Relaxed structures: Pb(111) on TiAl-ended Ti3AlN(111) (antiperovskite structure)

The metal film is strained to fit the substrate, and the learned potential PET-MAD placed it. DFT then relaxed the substrate's upper half and the film's two nearest planes, with the rest of the film rigid.

The interface (16 Al, 16 N, 44 Pb and 48 Ti atoms), relaxed in r2SCAN+rVV10:
124
Lattice="5.8049 0 0 0 20.1088 0 0 0 30.6092" pbc="T T F"
N 2.899 1.68 5.5
N 5.802 6.707 5.5
N 2.899 11.734 5.5
N 5.802 16.761 5.5
Ti 1.419 0.824 6.322
Ti 4.38 0.824 6.323
Ti 2.9 3.389 6.321
Ti 1.477 5.852 6.323
Ti 4.322 5.851 6.322
Ti 5.803 8.417 6.321
Ti 1.419 10.878 6.322
Ti 4.38 10.879 6.323
Ti 2.9 13.444 6.321
Ti 1.477 15.906 6.323
Ti 4.322 15.906 6.322
Ti 5.803 18.471 6.321
Al 5.803 3.354 6.433
Al 2.901 8.381 6.433
Al 5.803 13.408 6.433
Al 2.901 18.436 6.433
N 5.803 0.002 7.55
N 2.901 5.029 7.55
N 5.803 10.056 7.55
N 2.901 15.083 7.55
Ti 0 1.676 8.767
Al 2.902 1.676 8.767
Ti 1.451 4.189 8.767
Ti 4.354 4.189 8.767
Al 0 6.703 8.767
Ti 2.902 6.703 8.767
Ti 1.451 9.216 8.767
Ti 4.354 9.216 8.767
Ti 0 11.73 8.767
Al 2.902 11.73 8.767
Ti 1.451 14.244 8.767
Ti 4.354 14.244 8.767
Al 0 16.757 8.767
Ti 2.902 16.757 8.767
Ti 1.451 19.271 8.767
Ti 4.354 19.271 8.767
N 0.001 3.359 9.957
N 2.912 8.379 9.953
N 5.796 13.399 9.952
N 2.894 18.437 9.955
Ti 4.322 2.534 11.106
Ti 0.005 5.056 11.118
Ti 1.48 7.54 11.142
Ti 4.409 7.559 11.103
Ti 2.908 10.081 11.098
Ti 1.413 12.56 11.149
Ti 4.301 12.579 11.114
Ti 5.749 15.083 11.119
Ti 1.468 17.556 11.145
Ti 4.377 17.594 11.091
Al 0.019 0.018 11.173
Ti 1.427 2.502 11.154
Al 2.903 5.038 11.212
Al 0.002 10.05 11.214
Al 2.868 15.068 11.193
Ti 2.929 20.094 11.175
N 2.91 1.693 12.358
N 0.035 6.718 12.365
N 2.877 11.733 12.355
N 5.757 16.755 12.363
Al 2.949 8.358 13.297
Al 5.758 3.417 13.369
Al 5.788 13.316 13.38
Ti 0.027 18.5 13.404
Ti 4.48 0.925 13.463
Ti 4.312 5.91 13.507
Ti 1.508 10.761 13.547
Ti 4.349 10.816 13.514
Ti 1.333 15.779 13.5
Ti 4.243 15.88 13.487
Al 2.895 18.432 13.466
Ti 1.523 0.88 13.621
Ti 2.838 3.378 13.561
Ti 1.415 5.846 13.647
Ti 2.9 13.386 13.585
Ti 0.037 8.327 13.652
Pb 4.521 17.639 15.896
Pb 3.405 1.576 16.048
Pb 0.556 2.862 16.035
Pb 2.985 5.056 16.042
Pb 2.755 8.544 16.009
Pb 5.678 10.221 16.033
Pb 2.708 11.908 16.033
Pb 5.217 14.165 15.979
Pb 1.312 19.283 15.986
Pb 5.775 6.689 16.123
Pb 2.357 15.341 16.068
Pb 4.196 0.749 19.006
Pb 3.609 4.408 19.022
Pb 0.541 6.095 19.129
Pb 0.053 9.836 19.095
Pb 2.807 11.525 19.098
Pb 4.69 17.321 19.057
Pb 2.397 15.09 19.193
Pb 1.691 18.829 19.169
Pb 5.408 13.404 19.303
Pb 1.175 2.308 19.351
Pb 3.242 7.919 19.386
Pb 0.622 0.234 22.065
Pb 3.261 2.062 22.065
Pb 0.095 3.89 22.065
Pb 2.733 5.718 22.065
Pb 5.372 7.547 22.065
Pb 2.206 9.375 22.065
Pb 4.844 11.203 22.065
Pb 1.678 13.031 22.065
Pb 4.316 14.859 22.065
Pb 1.15 16.687 22.065
Pb 3.789 18.515 22.065
Pb 2.557 0.234 24.925
Pb 5.196 2.062 24.925
Pb 2.03 3.89 24.925
Pb 4.668 5.719 24.925
Pb 1.502 7.547 24.925
Pb 4.141 9.375 24.925
Pb 0.974 11.203 24.925
Pb 3.613 13.031 24.925
Pb 0.447 14.859 24.925
Pb 3.085 16.687 24.925
Pb 5.724 18.515 24.925

The strained film alone (44 Pb atoms), relaxed in r2SCAN+rVV10:
44
Lattice="5.8049 0 0 0 20.1088 0 0 0 30.6092" pbc="T T F"
Pb 2.834 2.189 16.226
Pb 2.475 5.631 16.325
Pb 5.187 7.428 16.319
Pb 1.074 16.471 16.292
Pb 2.041 9.249 16.433
Pb 4.671 11.066 16.372
Pb 1.539 12.903 16.375
Pb 4.231 14.632 16.36
Pb 3.778 18.263 16.352
Pb 5.633 3.775 16.455
Pb 0.715 19.919 16.515
Pb 4.128 0.61 18.775
Pb 0.511 5.907 19.04
Pb 3.225 7.625 19.034
Pb 2.273 14.97 19.019
Pb 4.909 16.818 19.047
Pb 1.059 2.162 19.084
Pb 3.648 4.108 19.078
Pb 0.061 9.524 19.055
Pb 2.72 11.347 19.084
Pb 5.411 13.167 19.088
Pb 1.87 18.494 19.168
Pb 0.622 0.234 22.065
Pb 3.261 2.062 22.065
Pb 0.095 3.89 22.065
Pb 2.733 5.718 22.065
Pb 5.372 7.547 22.065
Pb 2.206 9.375 22.065
Pb 4.844 11.203 22.065
Pb 1.678 13.031 22.065
Pb 4.316 14.859 22.065
Pb 1.15 16.687 22.065
Pb 3.789 18.515 22.065
Pb 2.557 0.234 24.925
Pb 5.196 2.062 24.925
Pb 2.03 3.89 24.925
Pb 4.668 5.719 24.925
Pb 1.502 7.547 24.925
Pb 4.141 9.375 24.925
Pb 0.974 11.203 24.925
Pb 3.613 13.031 24.925
Pb 0.447 14.859 24.925
Pb 3.085 16.687 24.925
Pb 5.724 18.515 24.925

The substrate's slab alone (16 Al, 16 N and 48 Ti atoms), relaxed in r2SCAN+rVV10:
80
Lattice="5.8049 0 0 0 20.1088 0 0 0 30.6092" pbc="T T F"
N 2.899 1.68 5.5
N 5.802 6.707 5.5
N 2.899 11.734 5.5
N 5.802 16.761 5.5
Ti 1.419 0.824 6.322
Ti 4.38 0.824 6.323
Ti 2.9 3.389 6.321
Ti 1.477 5.852 6.323
Ti 4.322 5.851 6.322
Ti 5.803 8.417 6.321
Ti 1.419 10.878 6.322
Ti 4.38 10.879 6.323
Ti 2.9 13.444 6.321
Ti 1.477 15.906 6.323
Ti 4.322 15.906 6.322
Ti 5.803 18.471 6.321
Al 5.803 3.354 6.433
Al 2.901 8.381 6.433
Al 5.803 13.408 6.433
Al 2.901 18.436 6.433
N 5.803 0.002 7.55
N 2.901 5.029 7.55
N 5.803 10.056 7.55
N 2.901 15.083 7.55
Ti 0 1.676 8.767
Al 2.902 1.676 8.767
Ti 1.451 4.189 8.767
Ti 4.354 4.189 8.767
Al 0 6.703 8.767
Ti 2.902 6.703 8.767
Ti 1.451 9.216 8.767
Ti 4.354 9.216 8.767
Ti 0 11.73 8.767
Al 2.902 11.73 8.767
Ti 1.451 14.244 8.767
Ti 4.354 14.244 8.767
Al 0 16.757 8.767
Ti 2.902 16.757 8.767
Ti 1.451 19.271 8.767
Ti 4.354 19.271 8.767
N 0 3.351 9.952
N 2.902 8.379 9.952
N 0 13.406 9.952
N 2.902 18.433 9.952
Ti 1.446 2.518 11.135
Ti 4.357 2.518 11.135
Ti 5.804 5.023 11.134
Ti 1.455 7.545 11.135
Ti 4.348 7.545 11.135
Ti 2.902 10.05 11.134
Ti 1.446 12.572 11.135
Ti 4.357 12.572 11.135
Ti 5.804 15.077 11.134
Ti 1.455 17.6 11.135
Ti 4.348 17.599 11.135
Ti 2.902 20.104 11.134
Al 5.803 0.001 11.184
Al 2.901 5.029 11.184
Al 5.803 10.056 11.184
Al 2.901 15.083 11.184
N 2.901 1.677 12.323
N 5.803 6.704 12.323
N 2.901 11.731 12.323
N 5.803 16.759 12.323
Ti 1.447 0.841 13.438
Ti 4.351 0.841 13.44
Ti 2.899 3.357 13.435
Ti 1.448 5.869 13.44
Ti 4.349 5.869 13.438
Ti 5.801 8.384 13.435
Ti 1.447 10.896 13.438
Ti 4.351 10.896 13.44
Ti 2.899 13.411 13.435
Ti 1.448 15.923 13.44
Ti 4.349 15.923 13.438
Ti 5.801 18.438 13.435
Al 5.802 3.356 13.659
Al 2.9 8.383 13.659
Al 5.802 13.41 13.659
Al 2.9 18.437 13.659

The strained film alone (44 Pb atoms), relaxed in r2SCAN+rVV10:
44
Lattice="5.8049 0 0 0 20.1088 0 0 0 30.6092" pbc="T T F"
Pb 1.594 1.029 15.887
Pb 4.233 2.857 15.887
Pb 1.067 4.685 15.886
Pb 3.705 6.513 15.886
Pb 0.539 8.341 15.886
Pb 3.178 10.169 15.886
Pb 0.011 11.997 15.886
Pb 2.65 13.825 15.886
Pb 5.288 15.653 15.886
Pb 2.122 17.481 15.886
Pb 4.761 19.309 15.886
Pb 3.627 0.866 18.555
Pb 0.461 2.694 18.555
Pb 3.1 4.522 18.555
Pb 5.738 6.35 18.555
Pb 2.572 8.179 18.555
Pb 5.21 10.007 18.555
Pb 2.044 11.835 18.555
Pb 4.683 13.663 18.555
Pb 1.516 15.491 18.555
Pb 4.155 17.319 18.555
Pb 0.989 19.147 18.555
Pb 5.794 0.522 21.452
Pb 2.628 2.351 21.452
Pb 5.267 4.179 21.452
Pb 2.1 6.007 21.452
Pb 4.739 7.835 21.452
Pb 1.573 9.663 21.452
Pb 4.211 11.491 21.452
Pb 1.045 13.319 21.452
Pb 3.683 15.147 21.452
Pb 0.517 16.975 21.452
Pb 3.156 18.803 21.452
Pb 1.924 0.523 24.313
Pb 4.563 2.351 24.313
Pb 1.397 4.179 24.313
Pb 4.035 6.007 24.313
Pb 0.869 7.835 24.313
Pb 3.507 9.663 24.313
Pb 0.341 11.491 24.313
Pb 2.98 13.319 24.313
Pb 5.618 15.147 24.313
Pb 2.452 16.975 24.313
Pb 5.091 18.803 24.313
